Relaxed surfaces of Sb2S3 (Pnma)

Miller indices refer to the conventional cell with roughly a = 11.3 Å, b = 3.8 Å, c = 11.2 Å. A slab's termination, or an adsorbate's site, needn't be the most stable one. Unless it was free, the lattice is the bulk crystal's, which may come from another functional.

A (001) slab (12 S and 8 Sb atoms), relaxed in r2SCAN+rVV10 with the first 12 atoms held:
20
Lattice="3.8417 0 0 0 11.4793 0 0 0 29.7374" pbc="T T F"
Sb 2.881 4.048 11.673
Sb 0.96 7.432 12.457
S 0.96 1.424 12.747
S 0.96 5.17 13.437
Sb 2.881 0.332 14.008
S 2.881 8.088 14.206
S 2.881 2.348 15.532
Sb 2.881 6.072 15.73
S 0.96 10.91 16.301
S 0.96 7.163 16.99
Sb 0.96 1.692 17.28
Sb 2.881 9.787 18.064
S 2.881 4.29 7.018
Sb 0.96 5.283 8.268
S 0.96 3.419 9.932
S 2.881 6.337 10.754
S 2.881 0.597 18.983
S 0.96 9.159 19.805
Sb 0.96 11.023 21.47
S 2.881 10.03 22.719

A (001) slab (12 S and 8 Sb atoms), relaxed in r2SCAN+rVV10 with the first 10 atoms held:
20
Lattice="3.8417 0 0 0 11.4793 0 0 0 29.7374" pbc="T T F"
S 2.881 4.29 5.768
Sb 0.96 5.283 7.018
S 0.96 3.419 8.682
S 2.881 6.337 9.504
Sb 2.881 4.048 10.423
Sb 0.96 7.432 11.207
S 0.96 1.424 11.497
S 0.96 5.17 12.187
Sb 2.881 0.332 12.758
S 2.881 8.088 12.956
S 2.881 2.259 14.326
Sb 2.881 6.078 14.445
S 0.96 10.827 15.042
S 0.96 6.942 15.841
Sb 0.96 1.547 16.088
Sb 2.881 9.664 16.846
S 2.881 0.46 17.787
S 0.96 9.015 18.575
Sb 0.96 10.858 20.264
S 2.881 9.846 21.498

A (001) slab with CO added as an adsorbate (1 C, 1 O, 24 S and 16 Sb atoms), relaxed in r2SCAN+rVV10 with the first 20 atoms held:
42
Lattice="7.6833 0 0 0 11.4793 0 0 0 29.7374" pbc="T T F"
S 2.881 4.29 5.768
S 6.723 4.29 5.768
Sb 0.96 5.283 7.018
Sb 4.802 5.283 7.018
S 0.96 3.419 8.682
S 4.802 3.419 8.682
S 2.881 6.337 9.504
S 6.723 6.337 9.504
Sb 2.881 4.048 10.423
Sb 6.723 4.048 10.423
Sb 0.96 7.432 11.207
Sb 4.802 7.432 11.207
S 0.96 1.424 11.497
S 4.802 1.424 11.497
S 0.96 5.17 12.187
S 4.802 5.17 12.187
Sb 2.881 0.332 12.758
Sb 6.723 0.332 12.758
S 2.881 8.088 12.956
S 6.723 8.088 12.956
S 2.881 2.261 14.324
S 6.724 2.261 14.324
Sb 2.882 6.081 14.448
Sb 6.723 6.081 14.448
S 0.961 10.828 15.048
S 4.803 10.828 15.046
S 0.961 6.949 15.844
S 4.803 6.949 15.845
Sb 4.803 1.549 16.088
Sb 0.961 1.552 16.086
Sb 2.879 9.667 16.855
Sb 6.727 9.667 16.854
S 2.883 0.467 17.788
S 6.722 0.467 17.787
S 0.961 9.031 18.588
S 4.803 9.023 18.584
Sb 0.961 10.888 20.269
Sb 4.803 10.87 20.265
S 2.882 9.857 21.5
S 6.723 9.859 21.501
C 0.969 0.796 23.303
O 0.973 0.607 24.412

A (001) slab (24 S and 16 Sb atoms), relaxed in HSE06+D4 with the first 20 atoms held:
40
Lattice="7.6833 0 0 0 11.4793 0 0 0 29.7374" pbc="T T F"
S 2.881 4.29 5.768
S 6.723 4.29 5.768
Sb 0.96 5.283 7.018
Sb 4.802 5.283 7.018
S 0.96 3.419 8.682
S 4.802 3.419 8.682
S 2.881 6.337 9.504
S 6.723 6.337 9.504
Sb 2.881 4.048 10.423
Sb 6.723 4.048 10.423
Sb 0.96 7.432 11.207
Sb 4.802 7.432 11.207
S 0.96 1.424 11.497
S 4.802 1.424 11.497
S 0.96 5.17 12.187
S 4.802 5.17 12.187
Sb 2.881 0.332 12.758
Sb 6.723 0.332 12.758
S 2.881 8.088 12.956
S 6.723 8.088 12.956
S 2.881 2.242 14.312
S 6.723 2.242 14.312
Sb 2.881 6.068 14.391
Sb 6.723 6.068 14.391
S 0.96 10.815 14.944
S 4.802 10.815 14.944
S 0.96 6.925 15.77
S 4.802 6.925 15.77
Sb 0.96 1.495 16.028
Sb 4.802 1.495 16.028
Sb 2.881 9.605 16.705
Sb 6.723 9.605 16.705
S 2.881 0.372 17.677
S 6.723 0.372 17.677
S 0.96 8.978 18.399
S 4.802 8.978 18.399
Sb 0.96 10.824 20.061
Sb 4.802 10.824 20.061
S 2.881 9.809 21.272
S 6.723 9.809 21.272

A (001) slab with CO added as an adsorbate (1 C, 1 O, 24 S and 16 Sb atoms), relaxed in HSE06+D4 with the first 20 atoms held:
42
Lattice="7.6833 0 0 0 11.4793 0 0 0 29.7374" pbc="T T F"
S 2.881 4.29 5.768
S 6.723 4.29 5.768
Sb 0.96 5.283 7.018
Sb 4.802 5.283 7.018
S 0.96 3.419 8.682
S 4.802 3.419 8.682
S 2.881 6.337 9.504
S 6.723 6.337 9.504
Sb 2.881 4.048 10.423
Sb 6.723 4.048 10.423
Sb 0.96 7.432 11.207
Sb 4.802 7.432 11.207
S 0.96 1.424 11.497
S 4.802 1.424 11.497
S 0.96 5.17 12.187
S 4.802 5.17 12.187
Sb 2.881 0.332 12.758
Sb 6.723 0.332 12.758
S 2.881 8.088 12.956
S 6.723 8.088 12.956
S 2.874 2.244 14.307
S 6.734 2.246 14.307
Sb 2.882 6.069 14.391
Sb 6.723 6.068 14.39
S 0.96 10.82 14.939
S 4.809 10.809 14.947
S 0.96 6.926 15.766
S 4.802 6.929 15.766
Sb 0.963 1.544 15.927
Sb 4.807 1.434 16.125
Sb 2.879 9.593 16.723
Sb 6.72 9.603 16.701
S 2.904 0.36 17.695
S 6.701 0.363 17.69
S 4.803 8.943 18.398
S 0.959 8.979 18.398
Sb 0.962 10.816 20.075
Sb 4.803 10.79 20.056
S 2.877 9.773 21.268
S 6.731 9.771 21.264
C 0.968 0.721 23.112
O 0.971 0.664 24.232
